Relaxed structures from a DFT study of the gas-phase protolysis Ti(N(CH3)2)4 + NH3 → Ti(N(CH3)2)3(NH2) + HN(CH3)2

They can include metastable forms and fragments. Learned potentials proposed many of the starting structures.

A free molecule (6 C, 20 H, 4 N and 1 Ti atoms, singlet), relaxed in ωB97X-D3(BJ):
31
pbc="F F F"
Ti -0.499 -0.241 -0.089
C 0.236 2.661 -0.027
H 0.765 3.139 0.821
H -0.346 3.455 -0.538
H 0.994 2.284 -0.729
N -0.614 1.579 0.421
C -1.651 2.017 1.335
H -1.221 2.465 2.253
H -2.311 2.778 0.873
H -2.283 1.168 1.636
C 1.856 -0.894 -1.915
H 1.802 -1.703 -2.67
H 2.28 -1.315 -0.991
H 2.565 -0.133 -2.298
N 0.558 -0.322 -1.647
C -0.09 0.254 -2.808
H 0.514 1.069 -3.253
H -1.065 0.693 -2.527
H -0.281 -0.499 -3.597
C 0.904 -0.665 2.57
H 1.989 -0.875 2.646
H 0.76 0.422 2.651
H 0.413 -1.147 3.438
N 0.359 -1.142 1.319
C 0.505 -2.572 1.119
H 0.074 -2.87 0.148
H 1.57 -2.879 1.122
H -0.015 -3.152 1.906
N -2.245 -1.015 -0.338
H -2.816 -0.955 -1.171
H -2.708 -1.605 0.34

The products' complex (8 C, 27 H, 5 N and 1 Ti atoms, singlet), relaxed in ωB97X-D3(BJ):
41
pbc="F F F"
Ti -0.011 -0.219 -0.393
C 2.015 -1.942 0.992
H 1.235 -2.686 0.769
H 2.926 -2.269 0.449
H 2.251 -2.004 2.076
N 1.602 -0.618 0.588
C 2.677 0.343 0.71
H 3.58 0.022 0.151
H 2.983 0.491 1.767
H 2.372 1.318 0.304
C -0.529 2.401 0.861
H -0.421 3.311 0.235
H 0.465 2.15 1.261
H -1.174 2.673 1.722
N -1.072 1.29 0.113
C -2.39 1.556 -0.419
H -2.395 2.443 -1.085
H -2.745 0.696 -1.008
H -3.13 1.756 0.383
C 1.87 -0.148 -2.598
H 2.769 0.478 -2.771
H 1.53 -0.511 -3.59
H 2.175 -1.025 -2.008
N 0.831 0.592 -1.91
C 0.454 1.781 -2.637
H 1.324 2.45 -2.798
H -0.31 2.345 -2.085
H 0.043 1.542 -3.64
C -2.581 -1.5 1.265
H -2.999 -0.485 1.277
H -3.048 -2.079 2.084
H -2.838 -1.96 0.302
N -1.125 -1.407 1.412
C -0.773 -0.776 2.69
H 0.318 -0.749 2.799
H -1.139 0.261 2.674
H -1.226 -1.299 3.552
N -0.812 -1.659 -1.409
H -0.737 -2.345 1.401
H -1.265 -2.497 -1.073
H -0.7 -1.72 -2.412
